Relaxed point defects in Hf4SiN2 (Cmcm)

Each is one defect in a periodic cell, named by the atoms that it adds and removes. Nearby atoms may have rearranged, and its site needn't be the most stable one. Unless it was free, the lattice is the bulk crystal's, which may come from another functional.

One N vacancy (Hf40N19Si10), relaxed in r2SCAN:
69
Lattice="-8.4223 -5.4067 0 16.8447 0 0 0 0 11.276" pbc="T T T"
Hf -5.047 -5.401 0.002
Hf 5.047 -5.401 0.002
Hf 8.422 -5.38 0.011
N 4.986 -1.455 0.703
N 11.859 -1.455 0.703
N -1.674 -1.445 0.707
N 1.674 -1.445 0.707
Hf 0 -2.929 1.242
Hf 6.615 -2.924 1.229
Hf 10.23 -2.924 1.229
Hf -3.339 -2.908 1.251
Hf 3.339 -2.908 1.251
Si -5.034 -4.281 2.826
Si -1.666 -4.291 2.818
Si 1.666 -4.291 2.818
Si 5.034 -4.281 2.826
Si 8.422 -4.181 2.755
Hf 8.422 -0.912 2.755
Hf 1.669 -0.81 2.832
Hf 5.059 -0.838 2.817
Hf 11.786 -0.838 2.817
Hf 15.176 -0.81 2.832
Hf -3.357 -2.922 4.403
Hf 0 -2.919 4.395
Hf 3.357 -2.922 4.403
Hf 6.723 -2.932 4.412
Hf 10.122 -2.932 4.412
N -1.676 -1.455 4.942
N 1.676 -1.455 4.942
N 5.049 -1.466 4.934
N 8.422 -1.475 4.914
N 11.796 -1.466 4.934
Hf 6.745 -0.009 5.602
Hf 10.1 -0.009 5.602
Hf 0 -0.009 5.685
Hf 3.373 -0.008 5.654
Hf 13.472 -0.008 5.654
N -3.357 -3.959 6.34
N 0 -3.963 6.338
N 3.357 -3.959 6.34
N 6.737 -3.946 6.347
N 10.107 -3.946 6.347
Hf -1.677 -2.498 6.877
Hf 1.677 -2.498 6.877
Hf 5.048 -2.492 6.875
Hf 8.422 -2.483 6.882
Hf 11.797 -2.492 6.875
Si 0 -1.13 8.437
Si 3.36 -1.139 8.446
Si 13.485 -1.139 8.446
Hf -6.744 -4.557 8.474
Hf -3.369 -4.577 8.455
Hf 0 -4.592 8.465
Hf 3.369 -4.577 8.455
Hf 6.744 -4.557 8.474
Si 6.737 -1.152 8.475
Si 10.108 -1.152 8.475
Hf -1.67 -2.486 10.036
Hf 1.67 -2.486 10.036
Hf 5.041 -2.484 10.043
Hf 11.803 -2.484 10.043
Hf 8.422 -2.475 10.117
N 6.716 -3.96 10.582
N 10.129 -3.96 10.582
N -3.352 -3.939 10.573
N 0 -3.942 10.574
N 3.352 -3.939 10.573
Hf -1.737 -5.371 11.27
Hf 1.737 -5.371 11.27
